Relaxed crystal structures

Co12Zn4C3 (P4/mmm), relaxed in r2SCAN:
{"group": "P4/mmm", "cell": {"a": 7.352, "c": 3.715}, "sites": [["Zn", "4j", 0.2543, 0.2543, 0], ["Co", "1a", 0, 0, 0], ["Co", "2f", 0, 0.5, 0], ["Co", "1c", 0.5, 0.5, 0], ["Co", "4m", 0.2348, 0, 0.5], ["Co", "4o", 0.2492, 0.5, 0.5], ["C", "2e", 0, 0.5, 0.5], ["C", "1d", 0.5, 0.5, 0.5]]}
